Relaxed structures from a DFT study of C at the coincidence interface of Cu(111) with two sheets of graphene

They can include metastable forms and reference structures, such as a clean host or a free molecule. Learned potentials proposed many of the starting structures, and made any amorphous part.

A periodic cell (CCu108), relaxed in r2SCAN+rVV10:
109
Lattice="10.6787 0 0 0 10.6787 0 0 0 10.6787" pbc="T T T"
C 1.778 1.781 1.78
Cu 3.677 1.774 1.779
Cu 7.117 1.781 1.78
Cu 10.557 1.788 1.78
Cu 5.362 3.577 1.78
Cu 8.868 3.581 1.78
Cu 1.779 3.682 1.781
Cu 3.577 5.369 1.779
Cu 7.115 5.351 1.78
Cu 10.659 5.367 1.781
Cu 1.778 7.12 1.78
Cu 5.346 7.122 1.779
Cu 8.887 7.118 1.78
Cu 3.574 8.874 1.778
Cu 7.119 8.89 1.779
Cu 10.657 8.871 1.78
Cu 1.776 10.559 1.778
Cu 5.366 10.66 1.78
Cu 8.872 10.663 1.779
Cu 5.364 1.779 3.578
Cu 8.869 1.781 3.579
Cu 3.578 3.581 3.58
Cu 7.115 3.571 3.571
Cu 10.655 3.58 3.582
Cu 5.344 5.349 3.564
Cu 8.889 5.347 3.565
Cu 1.778 5.368 3.58
Cu 3.568 7.122 3.57
Cu 7.117 7.12 3.564
Cu 10.666 7.12 3.571
Cu 1.777 8.874 3.578
Cu 5.345 8.893 3.564
Cu 8.891 8.893 3.566
Cu 3.578 10.658 3.582
Cu 7.118 10.669 3.571
Cu 10.655 10.661 3.581
Cu 1.778 1.777 3.678
Cu 7.117 1.78 5.349
Cu 5.343 3.566 5.346
Cu 8.889 3.566 5.348
Cu 3.562 5.348 5.346
Cu 7.116 5.346 5.344
Cu 10.67 5.347 5.346
Cu 1.778 7.122 5.35
Cu 5.342 7.122 5.344
Cu 8.892 7.12 5.344
Cu 3.562 8.893 5.348
Cu 7.117 8.895 5.344
Cu 10.671 8.893 5.347
Cu 5.345 10.673 5.347
Cu 8.89 10.674 5.347
Cu 3.575 1.78 5.367
Cu 10.66 1.781 5.368
Cu 1.779 3.576 5.366
Cu 1.777 10.662 5.369
Cu 1.778 1.781 7.119
Cu 5.346 1.78 7.119
Cu 8.888 1.781 7.119
Cu 3.568 3.571 7.118
Cu 7.116 3.566 7.118
Cu 10.666 3.572 7.118
Cu 1.779 5.35 7.117
Cu 5.342 5.346 7.118
Cu 8.891 5.346 7.118
Cu 3.562 7.121 7.119
Cu 7.117 7.12 7.119
Cu 10.672 7.12 7.119
Cu 1.777 8.891 7.12
Cu 5.343 8.895 7.119
Cu 8.892 8.895 7.119
Cu 3.567 10.669 7.119
Cu 7.118 10.675 7.12
Cu 10.665 10.669 7.12
Cu 3.574 1.781 8.87
Cu 7.117 1.782 8.888
Cu 10.659 1.781 8.871
Cu 1.778 3.579 8.869
Cu 5.344 3.567 8.89
Cu 8.889 3.567 8.89
Cu 3.563 5.347 8.891
Cu 7.116 5.346 8.893
Cu 10.672 5.348 8.89
Cu 1.777 7.119 8.888
Cu 5.342 7.12 8.894
Cu 8.892 7.119 8.893
Cu 3.564 8.894 8.892
Cu 7.118 8.894 8.894
Cu 10.671 8.892 8.892
Cu 1.776 10.664 8.872
Cu 5.345 10.674 8.89
Cu 8.891 10.674 8.892
Cu 1.777 1.785 10.56
Cu 5.365 1.781 10.659
Cu 8.87 1.783 10.66
Cu 3.578 3.58 10.657
Cu 7.115 3.572 10.667
Cu 10.656 3.583 10.656
Cu 5.343 5.347 10.672
Cu 8.889 5.347 10.674
Cu 1.779 5.367 10.66
Cu 3.568 7.12 10.667
Cu 7.117 7.12 10.673
Cu 10.666 7.119 10.667
Cu 1.778 8.872 10.658
Cu 5.345 8.894 10.672
Cu 8.89 8.892 10.673
Cu 3.578 10.661 10.655
Cu 7.119 10.669 10.667
Cu 10.655 10.659 10.658

A periodic cell (CCu107), relaxed in r2SCAN+rVV10:
108
Lattice="10.6787 0 0 0 10.6787 0 0 0 10.6787" pbc="T T T"
C 7.112 1.474 0.001
Cu 1.777 1.767 0.002
Cu 5.248 1.768 0.004
Cu 8.98 1.752 0.003
Cu 0.016 3.557 0.003
Cu 3.533 3.561 0.003
Cu 7.118 3.553 0.003
Cu 1.775 5.341 0.003
Cu 5.338 5.327 0.004
Cu 8.897 5.331 0.001
Cu 3.561 7.109 0.003
Cu 7.116 7.115 0.002
Cu 10.672 7.112 0.002
Cu 1.779 8.882 0.002
Cu 5.351 8.893 0.003
Cu 8.879 8.897 0.001
Cu 0.015 10.652 0.003
Cu 3.542 10.655 0.002
Cu 0.014 1.767 1.793
Cu 3.537 1.768 1.795
Cu 1.775 3.562 1.792
Cu 5.319 3.559 1.803
Cu 8.913 3.561 1.799
Cu 3.555 5.339 1.783
Cu 7.116 5.33 1.783
Cu 10.676 5.34 1.782
Cu 1.777 7.118 1.781
Cu 5.341 7.115 1.779
Cu 8.892 7.116 1.778
Cu 3.567 8.893 1.778
Cu 7.116 8.898 1.765
Cu 10.668 8.891 1.777
Cu 1.778 10.659 1.789
Cu 5.35 10.662 1.768
Cu 8.884 10.656 1.772
Cu 7.118 1.754 1.866
Cu 1.776 1.767 3.568
Cu 5.328 1.768 3.582
Cu 8.906 1.768 3.58
Cu 0.002 3.556 3.568
Cu 3.549 3.556 3.569
Cu 7.118 3.556 3.582
Cu 1.776 5.342 3.564
Cu 5.336 5.339 3.563
Cu 8.896 5.34 3.563
Cu 3.56 7.117 3.56
Cu 7.117 7.113 3.558
Cu 10.673 7.118 3.56
Cu 1.778 8.888 3.561
Cu 5.341 8.892 3.552
Cu 8.891 8.892 3.554
Cu 3.558 10.665 3.561
Cu 7.116 10.653 3.58
Cu 10.676 10.664 3.562
Cu 0.002 1.767 5.342
Cu 3.552 1.768 5.341
Cu 7.117 1.766 5.341
Cu 1.776 3.556 5.341
Cu 5.329 3.561 5.341
Cu 8.905 3.561 5.341
Cu 3.555 5.34 5.342
Cu 7.117 5.341 5.34
Cu 10.678 5.341 5.342
Cu 1.777 7.116 5.342
Cu 5.338 7.118 5.342
Cu 8.895 7.119 5.342
Cu 3.559 8.888 5.342
Cu 7.115 8.882 5.343
Cu 10.675 8.889 5.342
Cu 1.779 10.662 5.343
Cu 5.331 10.659 5.342
Cu 8.901 10.659 5.342
Cu 1.777 1.768 7.116
Cu 5.327 1.768 7.102
Cu 8.906 1.768 7.101
Cu 0.003 3.556 7.114
Cu 3.551 3.556 7.114
Cu 7.117 3.559 7.098
Cu 1.777 5.34 7.12
Cu 5.336 5.34 7.12
Cu 8.897 5.339 7.12
Cu 3.56 7.116 7.124
Cu 7.116 7.11 7.125
Cu 10.674 7.117 7.124
Cu 1.779 8.888 7.124
Cu 5.342 8.893 7.132
Cu 8.892 8.893 7.131
Cu 3.559 10.665 7.123
Cu 7.115 10.656 7.105
Cu 10.675 10.665 7.121
Cu 7.116 1.763 8.815
Cu 0.016 1.768 8.89
Cu 3.539 1.77 8.89
Cu 1.776 3.562 8.892
Cu 5.319 3.562 8.882
Cu 8.914 3.559 8.883
Cu 3.555 5.339 8.901
Cu 7.117 5.328 8.902
Cu 10.676 5.34 8.899
Cu 1.777 7.118 8.902
Cu 5.341 7.114 8.906
Cu 8.892 7.115 8.905
Cu 3.567 8.893 8.907
Cu 7.117 8.896 8.916
Cu 10.667 8.892 8.906
Cu 1.779 10.66 8.895
Cu 5.352 10.661 8.918
Cu 8.883 10.661 8.912

A periodic cell (C53Cu84), relaxed in r2SCAN+rVV10 with the first 38 atoms held:
137
Lattice="7.5521 4.3602 0 -7.5521 4.3602 0 0 0 22.0995" pbc="T T T"
C -0.976 0.972 15.995
C 1.734 1.643 15.992
C 3.09 1.979 15.993
C -0.589 2.314 15.988
C 0.766 2.649 15.987
C -2.912 2.985 15.992
C -1.557 3.321 15.987
C 3.477 3.32 15.992
C -5.236 3.655 15.992
C 4.833 3.656 15.995
C -3.881 3.991 15.993
C 1.154 3.991 15.98
C 2.509 4.326 15.987
C -6.204 4.662 15.993
C -1.17 4.662 15.98
C 0.186 4.997 15.978
C 5.22 4.997 15.995
C -3.493 5.333 15.992
C -2.138 5.668 15.987
C 2.897 5.668 15.988
C 4.252 6.003 15.995
C 0.573 6.339 15.98
C 1.929 6.674 15.987
C -1.75 7.01 15.988
C -0.395 7.345 15.987
C -0.008 8.686 15.992
Cu -1.072 1.363 19.25
Cu 5.219 3.543 19.25
Cu 3.962 5.725 19.25
Cu 1.446 1.365 19.251
Cu -4.851 3.544 19.251
Cu -2.331 3.541 19.253
Cu 0.188 3.544 19.256
Cu 2.705 3.545 19.253
Cu -3.59 5.722 19.251
Cu -1.074 5.722 19.256
Cu 1.443 5.726 19.256
Cu 0.183 7.905 19.253
Cu -2.331 2.091 1.228
Cu 0.188 2.093 1.228
Cu 2.708 2.094 1.224
Cu -6.106 4.273 1.223
Cu -3.585 4.272 1.224
Cu -1.07 4.275 1.23
Cu 1.446 4.271 1.23
Cu 3.968 4.271 1.228
Cu 6.483 4.277 1.228
Cu -2.325 6.454 1.228
Cu 0.193 6.452 1.229
Cu 2.706 6.451 1.228
Cu -1.069 1.37 3.282
Cu 1.449 1.369 3.27
Cu -4.843 3.545 3.27
Cu -2.326 3.547 3.277
Cu 0.188 3.549 3.283
Cu 2.709 3.548 3.277
Cu 5.231 3.548 3.281
Cu -3.582 5.728 3.269
Cu -1.064 5.73 3.282
Cu 1.451 5.724 3.283
Cu 3.967 5.723 3.282
Cu 0.191 7.908 3.278
Cu 0.187 0.641 5.327
Cu -3.588 2.817 5.327
Cu -1.072 2.822 5.339
Cu 1.447 2.82 5.327
Cu 3.969 2.819 5.327
Cu -4.845 5 5.299
Cu -2.327 5.001 5.328
Cu 0.19 4.999 5.332
Cu 2.707 4.995 5.339
Cu 5.224 5 5.33
Cu -1.068 7.18 5.339
Cu 1.447 7.177 5.328
Cu -2.341 2.093 7.375
Cu 0.167 2.109 7.387
Cu 2.707 2.112 7.369
Cu -6.116 4.267 7.368
Cu -3.571 4.262 7.369
Cu -1.075 4.287 7.378
Cu 1.442 4.261 7.378
Cu 3.975 4.26 7.374
Cu 6.494 4.286 7.376
Cu 2.708 6.425 7.386
Cu -2.301 6.467 7.388
Cu 0.206 6.455 7.379
C -4.843 5.001 8.701
Cu -1.117 1.393 9.426
Cu -2.319 3.543 9.435
Cu 0.145 3.582 9.431
Cu 2.711 3.556 9.434
Cu 5.275 3.578 9.425
Cu 1.446 5.671 9.431
Cu 3.974 5.67 9.425
Cu -1.016 5.753 9.43
Cu 0.186 7.906 9.436
Cu 1.284 1.468 9.577
Cu -4.844 3.352 9.575
Cu -3.415 5.823 9.578
C 0.356 1.273 12.714
C 1.712 1.609 12.709
C -1.967 1.944 12.72
C -0.612 2.28 12.719
C -4.291 2.615 12.714
C -2.935 2.951 12.717
C 2.099 2.951 12.712
C 3.454 3.287 12.716
C -5.259 3.622 12.709
C -0.224 3.621 12.715
C 1.131 3.957 12.713
C 6.165 3.956 12.719
C -2.548 4.292 12.711
C -1.192 4.628 12.713
C 3.842 4.628 12.72
C -4.872 4.963 12.713
C 5.197 4.963 12.72
C -3.517 5.299 12.709
C 1.518 5.299 12.714
C 2.873 5.634 12.719
C -0.806 5.969 12.714
C 0.55 6.305 12.713
C -3.13 6.641 12.713
C -1.774 6.976 12.718
C 0.936 7.646 12.711
C -0.032 8.652 12.716
Cu 0.185 0.639 21.28
Cu -3.593 2.815 21.281
Cu -1.076 2.818 21.286
Cu 1.444 2.817 21.282
Cu 3.964 2.816 21.281
Cu -4.849 4.997 21.283
Cu -2.332 4.998 21.282
Cu 0.185 4.997 21.284
Cu 2.703 4.995 21.286
Cu 5.22 4.997 21.279
Cu -1.071 7.179 21.286
Cu 1.444 7.177 21.282

A periodic cell (C53Cu84), relaxed in r2SCAN+rVV10 with the first 38 atoms held:
137
Lattice="7.5521 4.3602 0 -7.5521 4.3602 0 0 0 22.0995" pbc="T T T"
C -0.976 0.972 15.995
C 1.734 1.643 15.992
C 3.09 1.979 15.993
C -0.589 2.314 15.988
C 0.766 2.649 15.987
C -2.912 2.985 15.992
C -1.557 3.321 15.987
C 3.477 3.32 15.992
C -5.236 3.655 15.992
C 4.833 3.656 15.995
C -3.881 3.991 15.993
C 1.154 3.991 15.98
C 2.509 4.326 15.987
C -6.204 4.662 15.993
C -1.17 4.662 15.98
C 0.186 4.997 15.978
C 5.22 4.997 15.995
C -3.493 5.333 15.992
C -2.138 5.668 15.987
C 2.897 5.668 15.988
C 4.252 6.003 15.995
C 0.573 6.339 15.98
C 1.929 6.674 15.987
C -1.75 7.01 15.988
C -0.395 7.345 15.987
C -0.008 8.686 15.992
Cu -1.072 1.363 19.25
Cu 5.219 3.543 19.25
Cu 3.962 5.725 19.25
Cu 1.446 1.365 19.251
Cu -4.851 3.544 19.251
Cu -2.331 3.541 19.253
Cu 0.188 3.544 19.256
Cu 2.705 3.545 19.253
Cu -3.59 5.722 19.251
Cu -1.074 5.722 19.256
Cu 1.443 5.726 19.256
Cu 0.183 7.905 19.253
Cu -2.327 2.095 1.222
Cu 0.194 2.095 1.227
Cu 2.712 2.091 1.228
Cu -6.103 4.277 1.228
Cu -3.589 4.271 1.228
Cu -1.066 4.271 1.229
Cu 1.45 4.277 1.228
Cu 3.966 4.272 1.222
Cu 6.486 4.273 1.222
Cu -2.327 6.451 1.228
Cu 0.187 6.452 1.229
Cu 2.706 6.454 1.227
Cu -1.063 1.369 3.267
Cu 1.456 1.371 3.281
Cu -4.846 3.549 3.282
Cu -2.324 3.548 3.276
Cu 0.198 3.549 3.281
Cu 2.712 3.548 3.277
Cu 5.229 3.545 3.268
Cu -3.581 5.724 3.282
Cu -1.066 5.724 3.282
Cu 1.45 5.731 3.282
Cu 3.967 5.729 3.268
Cu 0.193 7.908 3.276
Cu 0.194 0.643 5.325
Cu -3.587 2.821 5.325
Cu -1.063 2.82 5.326
Cu 1.453 2.821 5.338
Cu 3.968 2.817 5.326
Cu -4.842 4.999 5.33
Cu -2.325 4.995 5.338
Cu 0.192 5.001 5.331
Cu 2.707 5.001 5.326
Cu 5.227 5 5.296
Cu -1.067 7.178 5.325
Cu 1.446 7.183 5.338
Cu -2.326 2.115 7.364
Cu 0.22 2.11 7.386
Cu 2.727 2.095 7.377
Cu -6.106 4.288 7.376
Cu -3.591 4.262 7.376
Cu -1.056 4.262 7.377
Cu 1.462 4.287 7.378
Cu 3.956 4.266 7.364
Cu 6.504 4.262 7.364
Cu -2.323 6.424 7.384
Cu 0.179 6.454 7.377
Cu 2.685 6.47 7.384
C 5.233 5.003 8.691
Cu 1.505 1.394 9.43
Cu 2.706 3.542 9.436
Cu -4.886 3.581 9.43
Cu -2.325 3.559 9.434
Cu 0.242 3.581 9.429
Cu -3.585 5.673 9.43
Cu -1.057 5.672 9.431
Cu 1.403 5.752 9.43
Cu 0.205 7.906 9.434
Cu -0.895 1.47 9.568
Cu 5.233 3.353 9.563
Cu 3.801 5.823 9.562
C 0.323 1.291 12.719
C 1.678 1.627 12.71
C -2.001 1.962 12.731
C -0.645 2.297 12.722
C -4.325 2.634 12.721
C -2.969 2.969 12.723
C 2.065 2.968 12.711
C 3.42 3.304 12.721
C -5.293 3.639 12.711
C -0.258 3.639 12.714
C 1.097 3.975 12.712
C 6.132 3.974 12.729
C -2.582 4.31 12.713
C -1.226 4.645 12.712
C 3.808 4.646 12.73
C -4.906 4.981 12.708
C 5.164 4.981 12.738
C -3.55 5.316 12.711
C 1.484 5.316 12.713
C 2.84 5.652 12.723
C -0.839 5.987 12.713
C 0.516 6.322 12.711
C -3.164 6.657 12.72
C -1.808 6.993 12.721
C 0.904 7.664 12.711
C -0.065 8.67 12.72
Cu 0.187 0.64 21.28
Cu -3.593 2.817 21.28
Cu -1.071 2.816 21.281
Cu 1.448 2.819 21.286
Cu 3.964 2.816 21.28
Cu -4.849 4.997 21.28
Cu -2.332 4.994 21.286
Cu 0.186 4.997 21.284
Cu 2.704 4.999 21.281
Cu 5.221 4.997 21.281
Cu -1.074 7.176 21.282
Cu 1.442 7.179 21.286

A periodic cell (C53Cu84), relaxed in r2SCAN+rVV10 with the first 38 atoms held:
137
Lattice="7.5521 4.3602 0 -7.5521 4.3602 0 0 0 22.0995" pbc="T T T"
C -0.976 0.972 15.995
C 1.734 1.643 15.992
C 3.09 1.979 15.993
C -0.589 2.314 15.988
C 0.766 2.649 15.987
C -2.912 2.985 15.992
C -1.557 3.321 15.987
C 3.477 3.32 15.992
C -5.236 3.655 15.992
C 4.833 3.656 15.995
C -3.881 3.991 15.993
C 1.154 3.991 15.98
C 2.509 4.326 15.987
C -6.204 4.662 15.993
C -1.17 4.662 15.98
C 0.186 4.997 15.978
C 5.22 4.997 15.995
C -3.493 5.333 15.992
C -2.138 5.668 15.987
C 2.897 5.668 15.988
C 4.252 6.003 15.995
C 0.573 6.339 15.98
C 1.929 6.674 15.987
C -1.75 7.01 15.988
C -0.395 7.345 15.987
C -0.008 8.686 15.992
Cu -1.072 1.363 19.25
Cu 5.219 3.543 19.25
Cu 3.962 5.725 19.25
Cu 1.446 1.365 19.251
Cu -4.851 3.544 19.251
Cu -2.331 3.541 19.253
Cu 0.188 3.544 19.256
Cu 2.705 3.545 19.253
Cu -3.59 5.722 19.251
Cu -1.074 5.722 19.256
Cu 1.443 5.726 19.256
Cu 0.183 7.905 19.253
Cu -2.328 2.097 1.227
Cu 0.192 2.099 1.224
Cu 2.712 2.098 1.228
Cu -6.101 4.277 1.223
Cu -3.585 4.28 1.228
Cu -1.07 4.275 1.23
Cu 1.453 4.276 1.229
Cu 3.968 4.281 1.227
Cu 6.483 4.277 1.222
Cu -2.323 6.455 1.228
Cu 0.19 6.456 1.229
Cu 2.705 6.456 1.229
Cu -1.067 1.375 3.269
Cu 1.455 1.375 3.269
Cu -4.841 3.553 3.276
Cu -2.327 3.555 3.282
Cu 0.194 3.554 3.277
Cu 2.716 3.555 3.281
Cu 5.229 3.554 3.277
Cu -3.578 5.737 3.282
Cu -1.063 5.73 3.283
Cu 1.452 5.73 3.283
Cu 3.968 5.736 3.281
Cu 0.194 7.912 3.27
Cu 0.194 0.648 5.298
Cu -3.587 2.83 5.337
Cu -1.067 2.829 5.326
Cu 1.455 2.828 5.327
Cu 3.971 2.828 5.338
Cu -4.841 5.01 5.327
Cu -2.324 5.007 5.331
Cu 0.193 5.004 5.34
Cu 2.71 5.009 5.33
Cu 5.225 5.009 5.326
Cu -1.066 7.186 5.328
Cu 1.45 7.186 5.327
Cu -2.348 2.12 7.383
Cu 0.194 2.124 7.368
Cu 2.737 2.117 7.389
Cu -6.083 4.273 7.367
Cu -3.588 4.298 7.376
Cu -1.071 4.272 7.378
Cu 1.463 4.271 7.377
Cu 3.981 4.295 7.376
Cu 6.477 4.277 7.366
Cu 0.196 6.435 7.387
Cu -2.307 6.465 7.378
Cu 2.697 6.463 7.375
C 0.199 0.653 8.697
Cu -4.829 3.553 9.434
Cu -2.368 3.596 9.428
Cu 0.198 3.571 9.437
Cu 2.763 3.588 9.428
Cu 5.229 3.555 9.433
Cu -1.065 5.686 9.431
Cu 1.463 5.682 9.43
Cu -3.528 5.764 9.43
Cu 3.922 5.762 9.425
Cu -1.231 1.483 9.563
Cu 1.623 1.475 9.581
Cu 0.203 7.727 9.575
C 0.323 1.252 12.719
C 1.678 1.588 12.708
C -2.001 1.923 12.724
C -0.645 2.258 12.719
C -4.324 2.594 12.714
C -2.968 2.93 12.719
C 2.066 2.93 12.714
C 3.421 3.265 12.721
C -5.292 3.6 12.709
C -0.257 3.6 12.711
C 1.098 3.936 12.713
C 6.132 3.935 12.727
C -2.581 4.271 12.713
C -1.226 4.607 12.713
C 3.808 4.606 12.724
C -4.905 4.941 12.708
C 5.164 4.942 12.73
C -3.549 5.277 12.712
C 1.485 5.278 12.713
C 2.84 5.613 12.716
C -0.839 5.948 12.719
C 0.516 6.283 12.716
C -3.163 6.619 12.719
C -1.808 6.954 12.723
C 0.904 7.625 12.711
C -0.065 8.631 12.721
Cu 0.187 0.64 21.282
Cu -3.593 2.82 21.285
Cu -1.074 2.818 21.282
Cu 1.448 2.819 21.282
Cu 3.965 2.82 21.285
Cu -4.848 5.001 21.28
Cu -2.332 4.998 21.282
Cu 0.186 4.997 21.289
Cu 2.704 4.999 21.281
Cu 5.221 5 21.279
Cu -1.072 7.179 21.281
Cu 1.443 7.179 21.282

A periodic cell (C53Cu84), relaxed in r2SCAN+rVV10 with the first 38 atoms held:
137
Lattice="7.5521 4.3602 0 -7.5521 4.3602 0 0 0 22.0995" pbc="T T T"
C -0.976 0.972 15.995
C 1.734 1.643 15.992
C 3.09 1.979 15.993
C -0.589 2.314 15.988
C 0.766 2.649 15.987
C -2.912 2.985 15.992
C -1.557 3.321 15.987
C 3.477 3.32 15.992
C -5.236 3.655 15.992
C 4.833 3.656 15.995
C -3.881 3.991 15.993
C 1.154 3.991 15.98
C 2.509 4.326 15.987
C -6.204 4.662 15.993
C -1.17 4.662 15.98
C 0.186 4.997 15.978
C 5.22 4.997 15.995
C -3.493 5.333 15.992
C -2.138 5.668 15.987
C 2.897 5.668 15.988
C 4.252 6.003 15.995
C 0.573 6.339 15.98
C 1.929 6.674 15.987
C -1.75 7.01 15.988
C -0.395 7.345 15.987
C -0.008 8.686 15.992
Cu -1.072 1.363 19.25
Cu 5.219 3.543 19.25
Cu 3.962 5.725 19.25
Cu 1.446 1.365 19.251
Cu -4.851 3.544 19.251
Cu -2.331 3.541 19.253
Cu 0.188 3.544 19.256
Cu 2.705 3.545 19.253
Cu -3.59 5.722 19.251
Cu -1.074 5.722 19.256
Cu 1.443 5.726 19.256
Cu 0.183 7.905 19.253
Cu -2.324 2.091 1.227
Cu 0.19 2.091 1.228
Cu 2.705 2.091 1.228
Cu -6.101 4.272 1.228
Cu -3.586 4.276 1.228
Cu -1.07 4.272 1.224
Cu 1.451 4.272 1.224
Cu 3.967 4.276 1.227
Cu 6.481 4.271 1.228
Cu -2.329 6.453 1.228
Cu 0.19 6.455 1.224
Cu 2.71 6.455 1.228
Cu -1.065 1.364 3.281
Cu 1.451 1.364 3.282
Cu -4.838 3.549 3.281
Cu -2.325 3.548 3.277
Cu 0.193 3.545 3.27
Cu 2.711 3.547 3.276
Cu 5.224 3.549 3.281
Cu -3.585 5.73 3.282
Cu -1.068 5.729 3.27
Cu 1.454 5.729 3.269
Cu 3.972 5.731 3.28
Cu 0.192 7.909 3.276
Cu 0.192 0.636 5.338
Cu -3.584 2.821 5.338
Cu -1.068 2.817 5.326
Cu 1.45 2.818 5.326
Cu 3.964 2.822 5.338
Cu -4.844 5.001 5.33
Cu -2.329 5.001 5.327
Cu 0.192 5 5.298
Cu 2.71 5.003 5.326
Cu 5.226 4.999 5.329
Cu -1.07 7.18 5.326
Cu 1.452 7.181 5.327
Cu -2.31 2.096 7.375
Cu 0.194 2.067 7.385
Cu 2.697 2.093 7.377
Cu -6.093 4.263 7.376
Cu -3.576 4.286 7.377
Cu -1.08 4.266 7.365
Cu 1.469 4.262 7.367
Cu 3.963 4.287 7.374
Cu 6.479 4.263 7.374
Cu -2.348 6.468 7.386
Cu 0.19 6.475 7.367
Cu 2.734 6.469 7.387
C 0.194 5.002 8.691
Cu -1.07 1.317 9.424
Cu 1.461 1.316 9.43
Cu -2.335 3.544 9.435
Cu 2.724 3.54 9.435
Cu -4.798 3.578 9.429
Cu 5.187 3.581 9.425
Cu -3.628 5.749 9.431
Cu 4.018 5.75 9.424
Cu 0.196 7.923 9.434
Cu 0.193 3.358 9.575
Cu -1.227 5.827 9.576
Cu 1.618 5.82 9.577
C 0.339 1.338 12.725
C 1.694 1.674 12.718
C -1.984 2.01 12.727
C -0.629 2.344 12.722
C -4.308 2.681 12.724
C -2.952 3.016 12.723
C 2.082 3.016 12.714
C 3.437 3.352 12.72
C -5.276 3.687 12.718
C -0.242 3.686 12.708
C 1.114 4.022 12.708
C 6.148 4.022 12.725
C -2.566 4.358 12.715
C 7.504 4.357 12.722
C -1.21 4.693 12.708
C 3.825 4.694 12.726
C -4.889 5.029 12.717
C 5.18 5.029 12.729
C -3.534 5.365 12.717
C 1.501 5.364 12.707
C 2.857 5.7 12.721
C -0.823 6.035 12.706
C 0.533 6.37 12.707
C -3.147 6.706 12.722
C -1.792 7.042 12.72
C 0.92 7.712 12.714
Cu 0.186 0.635 21.285
Cu -3.589 2.818 21.284
Cu -1.072 2.816 21.281
Cu 1.445 2.816 21.282
Cu 3.96 2.817 21.285
Cu -4.849 4.997 21.28
Cu -2.332 4.997 21.282
Cu 0.186 4.997 21.286
Cu 2.704 4.999 21.281
Cu 5.221 4.997 21.278
Cu -1.075 7.177 21.282
Cu 1.446 7.178 21.282

A periodic cell (C53Cu84), relaxed in r2SCAN+rVV10 with the first 38 atoms held:
137
Lattice="7.5521 4.3602 0 -7.5521 4.3602 0 0 0 22.0995" pbc="T T T"
C -0.976 0.972 15.995
C 1.734 1.643 15.992
C 3.09 1.979 15.993
C -0.589 2.314 15.988
C 0.766 2.649 15.987
C -2.912 2.985 15.992
C -1.557 3.321 15.987
C 3.477 3.32 15.992
C -5.236 3.655 15.992
C 4.833 3.656 15.995
C -3.881 3.991 15.993
C 1.154 3.991 15.98
C 2.509 4.326 15.987
C -6.204 4.662 15.993
C -1.17 4.662 15.98
C 0.186 4.997 15.978
C 5.22 4.997 15.995
C -3.493 5.333 15.992
C -2.138 5.668 15.987
C 2.897 5.668 15.988
C 4.252 6.003 15.995
C 0.573 6.339 15.98
C 1.929 6.674 15.987
C -1.75 7.01 15.988
C -0.395 7.345 15.987
C -0.008 8.686 15.992
Cu -1.072 1.363 19.25
Cu 5.219 3.543 19.25
Cu 3.962 5.725 19.25
Cu 1.446 1.365 19.251
Cu -4.851 3.544 19.251
Cu -2.331 3.541 19.253
Cu 0.188 3.544 19.256
Cu 2.705 3.545 19.253
Cu -3.59 5.722 19.251
Cu -1.074 5.722 19.256
Cu 1.443 5.726 19.256
Cu 0.183 7.905 19.253
Cu -2.324 2.086 1.229
Cu 0.189 2.086 1.229
Cu 2.704 2.099 1.23
Cu -6.093 4.277 1.23
Cu -3.583 4.275 1.226
Cu -1.067 4.271 1.224
Cu 1.449 4.275 1.228
Cu 3.96 4.276 1.228
Cu 6.486 4.272 1.226
Cu -2.327 6.455 1.223
Cu 0.195 6.456 1.224
Cu 2.715 6.461 1.23
Cu -1.063 1.363 3.293
Cu 1.453 1.371 3.284
Cu -2.326 3.532 3.271
Cu 0.198 3.534 3.27
Cu -4.834 3.553 3.293
Cu 2.708 3.553 3.294
Cu 5.218 3.559 3.269
Cu -3.597 5.735 3.271
Cu -1.063 5.73 3.254
Cu 1.471 5.736 3.272
Cu 3.972 5.727 3.284
Cu 0.209 7.922 3.271
Cu -2.399 4.958 5.284
Cu 0.27 4.959 5.283
Cu -1.063 7.268 5.282
Cu 0.201 0.66 5.352
Cu -3.596 2.809 5.351
Cu -1.065 2.805 5.354
Cu 1.465 2.807 5.352
Cu 3.956 2.829 5.354
Cu -4.859 4.997 5.352
Cu 2.73 4.999 5.353
Cu 5.222 5.019 5.351
Cu 1.465 7.19 5.356
C -1.063 5.729 6.395
Cu -2.33 2.08 7.42
Cu 0.203 2.08 7.423
Cu 2.696 2.097 7.423
Cu -6.088 4.29 7.424
Cu -3.599 4.266 7.428
Cu 1.468 4.267 7.429
Cu 3.96 4.29 7.421
Cu 6.489 4.293 7.425
Cu 2.728 6.458 7.424
Cu -1.065 4.192 7.516
Cu -2.396 6.495 7.514
Cu 0.264 6.496 7.52
Cu -1.064 1.384 9.452
Cu 1.455 1.373 9.468
Cu -4.851 3.544 9.463
Cu -2.344 3.54 9.5
Cu 0.214 3.542 9.5
Cu 2.726 3.541 9.457
Cu 5.235 3.57 9.494
Cu -3.596 5.716 9.503
Cu -1.062 5.73 9.544
Cu 1.473 5.718 9.504
Cu 3.971 5.727 9.464
Cu 0.197 7.934 9.501
C -0.022 0.019 12.718
C 0.365 1.361 12.718
C 1.72 1.696 12.713
C -1.958 2.032 12.722
C -0.603 2.367 12.718
C -4.282 2.703 12.715
C -2.926 3.038 12.716
C 2.108 3.038 12.713
C 3.463 3.374 12.719
C -5.25 3.709 12.711
C -0.216 3.708 12.71
C 1.14 4.044 12.71
C 6.174 4.044 12.724
C -2.539 4.38 12.712
C -1.184 4.715 12.711
C 3.851 4.716 12.723
C -4.863 5.05 12.712
C 5.206 5.051 12.727
C -3.508 5.386 12.711
C 1.527 5.386 12.708
C 2.883 5.722 12.716
C -0.797 6.057 12.711
C 0.559 6.392 12.71
C -3.121 6.728 12.717
C -1.766 7.063 12.719
C 0.946 7.733 12.712
Cu 0.188 0.636 21.282
Cu -3.588 2.817 21.282
Cu -1.072 2.814 21.284
Cu 1.444 2.818 21.284
Cu 3.961 2.818 21.283
Cu -4.847 5 21.282
Cu -2.331 4.997 21.281
Cu 0.186 4.998 21.284
Cu 2.703 5 21.283
Cu 5.22 4.995 21.281
Cu -1.073 7.178 21.281
Cu 1.447 7.18 21.285
